Relaxed surfaces of Hg5Te4S (R3m)

Miller indices refer to the conventional cell with roughly a = 4.6 Å, c = 56.5 Å. A slab's termination, or an adsorbate's site, needn't be the most stable one. Unless it was free, the lattice is the bulk crystal's, which may come from another functional.

A (11-20) slab (20 Hg, 4 S and 16 Te atoms), relaxed in RPBE with the first 20 atoms held:
40
Lattice="8.1268 0 0 2.7089 19.1054 0 0 0 21.298" pbc="T T F"
S 1.354 0.694 9.476
Hg 1.354 3.316 9.476
Te 6.772 4.356 9.476
Hg 6.772 7.25 9.476
Te 4.063 8.298 9.476
Hg 4.063 11.198 9.476
Te 9.481 12.241 9.476
Hg 9.481 15.145 9.476
Te 6.772 16.173 9.476
Hg 6.772 19.088 9.476
S 5.418 0.694 11.822
Hg 5.418 3.316 11.822
Te 2.709 4.356 11.822
Hg 2.709 7.25 11.822
Te 8.127 8.298 11.822
Hg 8.127 11.198 11.822
Te 5.418 12.241 11.822
Hg 5.418 15.145 11.822
Te 2.709 16.173 11.822
Hg 2.709 19.088 11.822
Te 2.489 4.266 6.911
Te 7.941 8.188 6.948
Te 5.238 12.127 6.949
Te 2.532 16.092 6.965
S 5.427 0.677 7.397
Hg 2.284 6.997 7.65
Hg 4.916 3.164 7.659
Hg 7.702 10.917 7.653
Hg 4.987 14.853 7.657
Hg 10.447 18.735 7.899
Hg 6.384 18.735 13.399
Hg 0.852 3.164 13.639
Hg 6.348 6.997 13.648
Hg 3.639 10.917 13.645
Hg 9.051 14.853 13.641
S 1.363 0.677 13.901
Te 9.301 12.127 14.349
Te 6.596 16.092 14.333
Te 6.552 4.266 14.387
Te 3.877 8.188 14.35

A (11-20) slab (20 Hg, 4 S and 16 Te atoms), relaxed in RPBE with the first 20 atoms held:
40
Lattice="8.1268 0 0 2.7089 19.1054 0 0 0 21.298" pbc="T T F"
Te 2.489 4.266 5.661
Te 7.941 8.188 5.698
Te 5.238 12.127 5.699
Te 2.532 16.092 5.715
S 5.427 0.677 6.147
Hg 4.916 3.164 6.409
Hg 2.284 6.997 6.4
Hg 7.702 10.917 6.403
Hg 4.987 14.853 6.407
Hg 10.447 18.735 6.649
S 1.354 0.694 8.226
Hg 1.354 3.316 8.226
Te 6.772 4.356 8.226
Hg 6.772 7.25 8.226
Te 4.063 8.298 8.226
Hg 4.063 11.198 8.226
Te 9.481 12.241 8.226
Hg 9.481 15.145 8.226
Te 6.772 16.173 8.226
Hg 6.772 19.088 8.226
S 5.484 0.755 10.448
Te 2.764 4.448 10.519
Te 8.146 8.344 10.579
Te 5.436 12.258 10.59
Te 2.711 16.1 10.588
Hg 2.757 18.993 10.578
Hg 5.505 3.421 10.729
Hg 2.791 7.39 10.743
Hg 8.219 11.312 10.743
Hg 5.53 15.205 10.72
Hg 6.488 18.855 12.052
Hg 0.982 3.198 12.329
Hg 6.45 7.039 12.443
Hg 3.73 10.975 12.47
Hg 9.067 14.899 12.496
S 1.43 0.692 12.614
Te 6.684 4.297 13.204
Te 3.976 8.242 13.22
Te 9.378 12.174 13.234
Te 6.655 16.23 13.159

A (11-20) slab with N added as an adsorbate (20 Hg, 1 N, 4 S and 16 Te atoms), relaxed in RPBE with the first 20 atoms held:
41
Lattice="8.1268 0 0 2.7089 19.1054 0 0 0 21.298" pbc="T T F"
Te 2.489 4.266 5.661
Te 7.941 8.188 5.698
Te 5.238 12.127 5.699
Te 2.532 16.092 5.715
S 5.427 0.677 6.147
Hg 4.916 3.164 6.409
Hg 2.284 6.997 6.4
Hg 7.702 10.917 6.403
Hg 4.987 14.853 6.407
Hg 10.447 18.735 6.649
S 1.354 0.694 8.226
Hg 1.354 3.316 8.226
Te 6.772 4.356 8.226
Hg 6.772 7.25 8.226
Te 4.063 8.298 8.226
Hg 4.063 11.198 8.226
Te 9.481 12.241 8.226
Hg 9.481 15.145 8.226
Te 6.772 16.173 8.226
Hg 6.772 19.088 8.226
S 5.461 0.83 10.356
Te 2.737 4.523 10.49
Te 8.092 8.358 10.589
Te 5.422 12.274 10.579
Te 2.686 16.255 10.589
Hg 5.467 3.45 10.746
Hg 2.76 7.5 10.738
Hg 8.197 11.347 10.727
Hg 5.387 15.266 10.697
Hg 0.496 0.435 10.882
Hg 7.324 18.414 12.033
Hg 0.821 3.713 12.329
Hg 3.726 11.015 12.442
Hg 9.268 14.759 12.375
Hg 6.346 7.15 12.45
Te 6.773 16.032 13.17
Te 6.446 4.403 13.286
Te 3.887 8.291 13.256
Te 9.355 12.096 13.258
S 1.492 1.044 13.389
N 2.976 0.775 13.567

A (11-20) slab with H added as an adsorbate (1 H, 20 Hg, 4 S and 16 Te atoms), relaxed in RPBE with the first 20 atoms held:
41
Lattice="8.1268 0 0 2.7089 19.1054 0 0 0 21.298" pbc="T T F"
Te 2.489 4.266 5.661
Te 7.941 8.188 5.698
Te 5.238 12.127 5.699
Te 2.532 16.092 5.715
S 5.427 0.677 6.147
Hg 4.916 3.164 6.409
Hg 2.284 6.997 6.4
Hg 7.702 10.917 6.403
Hg 4.987 14.853 6.407
Hg 10.447 18.735 6.649
S 1.354 0.694 8.226
Hg 1.354 3.316 8.226
Te 6.772 4.356 8.226
Hg 6.772 7.25 8.226
Te 4.063 8.298 8.226
Hg 4.063 11.198 8.226
Te 9.481 12.241 8.226
Hg 9.481 15.145 8.226
Te 6.772 16.173 8.226
Hg 6.772 19.088 8.226
S 5.577 0.845 10.423
Hg 2.785 19.055 10.425
Te 2.736 4.488 10.527
Te 8.133 8.336 10.593
Te 5.453 12.222 10.61
Te 2.745 16.128 10.63
Hg 2.801 7.459 10.749
Hg 8.248 11.298 10.732
Hg 5.529 15.156 10.68
Hg 5.526 3.637 10.777
Hg 7.462 18.315 11.971
Hg 0.873 3.559 12.37
Hg 6.417 7.18 12.501
Hg 3.766 10.973 12.493
Hg 9.246 14.755 12.507
S 1.366 0.938 12.58
Te 6.763 16.08 13.244
Te 6.578 4.423 13.343
Te 3.924 8.255 13.289
Te 9.387 12.078 13.29
H 0.395 0.631 13.471

A (11-20) slab (20 Hg, 4 S and 16 Te atoms), relaxed in RPBE with the first 20 atoms held:
40
Lattice="8.1268 0 0 2.7089 19.1054 0 0 0 21.298" pbc="T T F"
Te 2.489 4.266 5.661
Te 7.941 8.188 5.698
Te 5.238 12.127 5.699
Te 2.532 16.092 5.715
S 5.427 0.677 6.147
Hg 4.916 3.164 6.409
Hg 2.284 6.997 6.4
Hg 7.702 10.917 6.403
Hg 4.987 14.853 6.407
Hg 10.447 18.735 6.649
S 1.354 0.694 8.226
Hg 1.354 3.316 8.226
Te 6.772 4.356 8.226
Hg 6.772 7.25 8.226
Te 4.063 8.298 8.226
Hg 4.063 11.198 8.226
Te 9.481 12.241 8.226
Hg 9.481 15.145 8.226
Te 6.772 16.173 8.226
Hg 6.772 19.088 8.226
S 5.461 0.846 10.329
Te 8.192 8.329 10.552
Te 5.456 12.221 10.597
Te 2.72 16.099 10.605
Hg 3.377 18.941 10.582
Hg 5.301 3.522 10.688
Te 2.554 4.361 10.654
Hg 2.833 7.23 10.708
Hg 8.244 11.267 10.735
Hg 5.5 15.146 10.684
Hg 7.1 18.542 11.969
Hg 6.471 7.086 12.393
Hg 3.753 10.909 12.458
Hg 9.11 14.83 12.524
Hg 0.651 2.895 12.611
S 1.581 0.629 12.743
Te 6.52 4.344 13.207
Te 3.968 8.195 13.198
Te 9.404 12.123 13.237
Te 6.666 16.157 13.193
